Relaxed surfaces of SeTl2 (R-3m)

Miller indices refer to the conventional cell with roughly a = 4.3 Å, c = 37.5 Å. A slab's termination, or an adsorbate's site, needn't be the most stable one. Unless it was free, the lattice is the bulk crystal's, which may come from another functional.

A (0001) slab (2 Se and 4 Tl atoms), relaxed in r2SCAN+rVV10:
6
Lattice="4.3334 0 0 -2.1667 3.7528 0 0 0 23.5986" pbc="T T F"
Tl 0 0 7.171
Se 0 2.502 8.889
Tl 2.167 1.251 10.565
Tl 0 0 13.033
Se 0 2.502 14.71
Tl 2.167 1.251 16.428

A (0001) slab (2 Se and 4 Tl atoms), relaxed in r2SCAN+rVV10:
6
Lattice="4.3334 0 0 -2.1667 3.7528 0 0 0 23.7674" pbc="T T F"
Tl 0 0 7.136
Se 0 2.502 8.854
Tl 2.167 1.251 10.566
Tl 0 2.502 13.202
Se 2.167 1.251 14.913
Tl 0 0 16.632
